Relaxed structures: P3121 AlPO4(0001) on R-3 MnTiO3(0001)

2 cells of AlPO4(0001) on 2 of MnTiO3(0001), with [2-1-10] along [1-210]; the film is strained by +4.5% and +4.5% in the plane and −3.1% along its normal. The learned potential PET-MAD placed the film on the substrate, for up to three pairs of terminations. DFT then relaxed up to 6 Å on each side of the interface, with the rest of the substrate held and the rest of the film rigid, and the same atoms of each slab alone.

The interface (12 Al, 16 Mn, 96 O, 12 P and 16 Ti atoms), relaxed in r2SCAN+rVV10:
152
Lattice="5.113 0 0 0 8.8559 0 0 0 51.84" pbc="T T F"
Mn 2.553 4.427 6.503
Mn 5.11 8.855 6.503
O 1.883 0.045 6.779
O 4.13 1.609 6.778
O 1.65 2.772 6.781
O 4.439 4.473 6.779
O 1.573 6.037 6.778
O 4.206 7.201 6.781
Ti 5.11 2.952 7.579
Ti 2.553 7.38 7.579
Ti 2.554 1.476 8.096
Ti 5.11 5.904 8.096
O 0.862 1.614 8.949
O 3.524 2.873 8.948
O 0.726 4.368 8.948
O 3.418 6.042 8.949
O 0.967 7.301 8.948
O 3.283 8.796 8.948
Mn 0 0.001 9.88
Mn 2.556 4.429 9.88
Mn 0 2.953 10.451
Mn 2.556 7.381 10.451
O 1.557 0.114 11.35
O 4.236 1.292 11.35
O 1.876 3.022 11.35
O 4.114 4.542 11.35
O 1.679 5.72 11.35
O 4.433 7.45 11.35
Ti 2.557 1.476 12.182
Ti 0 5.904 12.182
Ti 0 0 12.731
Ti 2.557 4.428 12.731
O 3.433 0.184 13.564
O 0.999 1.363 13.564
O 3.237 2.882 13.564
O 0.877 4.612 13.564
O 3.556 5.79 13.564
O 0.68 7.309 13.564
Mn 0 2.952 14.463
Mn 2.557 7.38 14.463
Mn 2.557 1.476 15.165
Mn 0 5.904 15.165
O 4.433 1.547 16.064
O 1.557 3.066 16.064
O 4.236 4.244 16.064
O 1.876 5.974 16.064
O 4.114 7.494 16.064
O 1.679 8.672 16.064
Ti 0 0 16.897
Ti 2.557 4.428 16.897
Ti 0 2.952 17.446
Ti 2.557 7.38 17.446
O 0.68 1.405 18.279
O 3.433 3.136 18.279
O 0.999 4.314 18.279
O 3.237 5.834 18.279
O 0.877 7.564 18.279
O 3.556 8.742 18.279
Mn 2.561 1.472 19.124
Mn 5.1 5.914 19.155
Mn 5.102 0.025 19.889
Mn 2.52 4.414 19.854
O 4.037 1.585 20.718
O 1.591 2.76 20.698
O 4.381 4.536 20.712
O 1.552 6.041 20.732
O 1.871 0.021 20.791
O 4.232 7.248 20.791
Ti 5.019 2.975 21.569
Ti 2.549 7.298 21.611
Ti 2.363 1.466 22.037
Ti 5.069 5.909 22.146
O 0.758 1.667 22.828
O 3.428 2.793 22.886
O 0.62 4.359 22.857
O 3.412 6.064 22.891
O 1.032 7.163 23.05
O 2.963 0.05 23.308
Mn 2.438 4.405 23.637
Mn 4.37 1.431 24.171
Al 1.87 7.957 24.38
O 0.68 0.039 25.287
O 3.114 4.536 25.432
O 2.666 7.017 25.587
O 0.057 2.347 25.78
P 3.111 5.74 26.343
P 0.677 1.131 26.432
O 2.131 1.342 26.856
O 4.513 6.027 26.887
O 2.153 5.475 27.506
O 4.893 0.611 27.567
Al 0.533 5.542 28.117
Al 3.265 0.968 28.156
O 5.102 4.047 28.837
O 2.53 8.405 28.841
O 3.329 2.326 29.249
O 0.658 6.768 29.348
P 4.182 3.428 29.893
P 1.595 7.832 29.911
O 0.688 0.077 30.462
O 3.244 4.505 30.462
O 5.051 2.808 31
O 2.494 7.236 31
Al 0.572 1.331 31.672
Al 3.128 5.759 31.672
O 2.174 1.524 32.329
O 4.731 5.952 32.329
O 4.543 0.808 32.886
O 1.986 5.236 32.886
P 3.13 1.046 33.427
P 0.574 5.475 33.427
O 0.079 4.148 34.002
O 2.635 8.576 34.002
O 3.157 2.138 34.5
O 0.601 6.566 34.5
Al 4.145 3.401 35.183
Al 1.588 7.829 35.183
O 0.6 0.253 35.842
O 3.156 4.681 35.842
O 0.032 2.644 36.4
O 2.588 7.072 36.4
P 0.563 1.316 36.941
P 3.12 5.744 36.941
O 1.982 1.522 37.474
O 4.539 5.95 37.474
O 4.741 0.825 38.048
O 2.184 5.253 38.048
Al 3.133 1.037 38.696
Al 0.577 5.465 38.696
O 5.085 3.981 39.382
O 2.529 8.409 39.382
O 3.249 2.32 39.875
O 0.692 6.748 39.875
P 4.243 3.318 40.475
P 1.663 7.769 40.475
O 3.422 4.379 41.217
O 0.869 8.848 41.187
O 0.074 2.622 41.44
O 2.585 7.065 41.468
Al 3.212 5.724 42.314
Al 0.67 1.256 42.361
O 2.275 1.956 42.908
O 4.799 6.12 43.008
O 4.494 0.794 43.446
O 1.928 4.79 43.42
O 4.61 3.897 43.939
P 3.057 0.899 43.98
Al 2.928 3.355 43.998
O 2.245 8.538 44.041
P 0.37 5.202 44.058
O 3.041 1.973 45.115
O 0.641 5.679 45.403

The strained slab of P3121 AlPO4(0001) alone (12 Al, 48 O and 12 P atoms), relaxed in r2SCAN+rVV10:
72
Lattice="5.113 0 0 0 8.8559 0 0 0 33.6" pbc="T T F"
O 3.113 5.526 6.577
O 0.438 0.364 6.874
O 4.802 2.676 7.947
P 2.87 6.001 7.924
P 0.474 1.443 8.002
Al 0.324 7.849 7.996
O 2.007 7.313 8.057
O 1.913 1.523 8.531
O 4.445 6.407 8.551
O 2.199 5.093 8.989
O 4.793 0.396 9.084
Al 3.19 1.087 9.635
Al 0.608 5.483 9.672
O 0.004 4.141 10.533
O 2.606 8.577 10.56
O 0.81 6.846 10.749
O 3.371 2.377 10.781
P 4.167 3.447 11.506
P 1.632 7.897 11.506
O 0.639 0.06 12.076
O 3.195 4.488 12.076
O 5.002 2.791 12.615
O 2.445 7.218 12.615
Al 0.522 1.313 13.286
Al 3.079 5.742 13.286
O 2.125 1.507 13.943
O 4.681 5.935 13.943
O 4.494 0.791 14.5
O 1.937 5.219 14.5
P 3.081 1.029 15.041
P 0.525 5.457 15.041
O 0.03 4.131 15.616
O 2.586 8.559 15.616
O 3.108 2.121 16.114
O 0.551 6.548 16.114
Al 4.096 3.384 16.798
Al 1.539 7.812 16.798
O 0.55 0.235 17.456
O 3.107 4.663 17.456
O 5.096 2.627 18.014
O 2.539 7.055 18.014
P 0.514 1.298 18.555
P 3.071 5.726 18.555
O 1.933 1.505 19.089
O 4.49 5.933 19.089
O 4.692 0.808 19.663
O 2.135 5.236 19.663
Al 3.084 1.02 20.311
Al 0.528 5.448 20.311
O 5.036 3.963 20.996
O 2.48 8.391 20.996
O 3.2 2.303 21.489
O 0.643 6.731 21.489
P 4.194 3.3 22.09
P 1.614 7.751 22.09
O 3.373 4.362 22.831
O 0.82 8.831 22.802
O 0.025 2.605 23.054
O 2.536 7.048 23.082
Al 3.163 5.707 23.928
Al 0.621 1.238 23.976
O 2.226 1.938 24.522
O 4.75 6.102 24.622
O 1.879 4.773 25.034
O 4.445 0.777 25.061
P 3.008 0.881 25.595
Al 2.878 3.337 25.612
O 4.561 3.88 25.553
P 0.321 5.185 25.672
O 2.196 8.521 25.656
O 2.991 1.956 26.729
O 0.592 5.662 27.017
